Relaxed crystal structures

Na2CaSiO4 (Pc), relaxed in r2SCAN:
{"group": "Pn", "cell": {"a": 7.081, "b": 5.914, "c": 5.413, "beta": 90.15}, "sites": [["Si", "2a", 0, 0.8187, 0], ["Ca", "2a", 0.244, 0.3207, -0.0124], ["Na", "2a", 0.7543, 0.3092, -0.0121], ["Na", "2a", 0.4978, 0.8479, -0.0158], ["O", "2a", -0.005, 0.8102, 0.3022], ["O", "2a", 0.1912, 0.6858, 0.9058], ["O", "2a", 0.807, 0.6921, 0.8976], ["O", "2a", 0.0063, 0.0835, 0.9082]]}

Na2CaSiO4 (P21/m), relaxed in r2SCAN:
{"group": "P2_1/m", "cell": {"a": 5.448, "b": 5.492, "c": 6.726, "beta": 99}, "sites": [["Si", "2e", 0.7541, 0.25, 0.206], ["Ca", "2e", 0.2239, 0.25, 0.0295], ["Na", "2e", 0.2683, 0.75, 0.3283], ["Na", "2e", 0.7964, 0.75, 0.4794], ["O", "4f", 0.9413, 0.0148, 0.244], ["O", "2e", 0.6275, 0.25, -0.0302], ["O", "2e", 0.5331, 0.25, 0.3438]]}

KNaCaSiO4 (I-4), relaxed in r2SCAN:
{"group": "I-4", "cell": {"a": 5.612, "c": 7.382}, "sites": [["Si", "2a", 0, 0, 0], ["K", "2b", 0, 0, 0.5], ["Ca", "2c", 0, 0.5, 0.25], ["Na", "2d", 0, 0.5, 0.75], ["O", "8g", 0.1665, 0.1777, 0.124]]}

CsNaCaSiO4 (I-4), relaxed in r2SCAN:
{"group": "I-4", "cell": {"a": 5.762, "c": 7.806}, "sites": [["Si", "2a", 0, 0, 0], ["Cs", "2b", 0, 0, 0.5], ["Ca", "2c", 0, 0.5, 0.25], ["Na", "2d", 0, 0.5, 0.75], ["O", "8g", 0.1478, 0.1793, 0.1229]]}

SrCa3Si2O8 (P-3m1), relaxed in r2SCAN:
{"group": "P-3m1", "cell": {"a": 6.786, "c": 5.102}, "sites": [["Sr", "1a", 0, 0, 0], ["Ca", "3f", 0.5, 0, 0.5], ["Si", "2d", "1/3", "2/3", 0.9246], ["O", "2d", "1/3", "2/3", 0.2432], ["O", "6i", 0.2042, 0.4084, 0.793]]}

NaCa2HSiO4 (P21), relaxed in r2SCAN:
{"group": "P2_1", "cell": {"a": 8.694, "b": 5.233, "c": 8.112, "beta": 136.15}, "sites": [["Na", "2a", 0.3719, 0, 0.1121], ["Ca", "2a", 0.7951, 0.016, 0.2508], ["Ca", "2a", 0.7704, 0.0132, 0.683], ["Si", "2a", 0.6631, 0.4497, 0.3686], ["O", "2a", 0.705, 0.7558, 0.4087], ["O", "2a", 0.8975, 0.2832, 0.5603], ["O", "2a", 0.5115, 0.3297, 0.3997], ["O", "2a", 0.5484, 0.3608, 0.1066], ["H", "2a", 0.897, 0.2381, 1.0342]]}
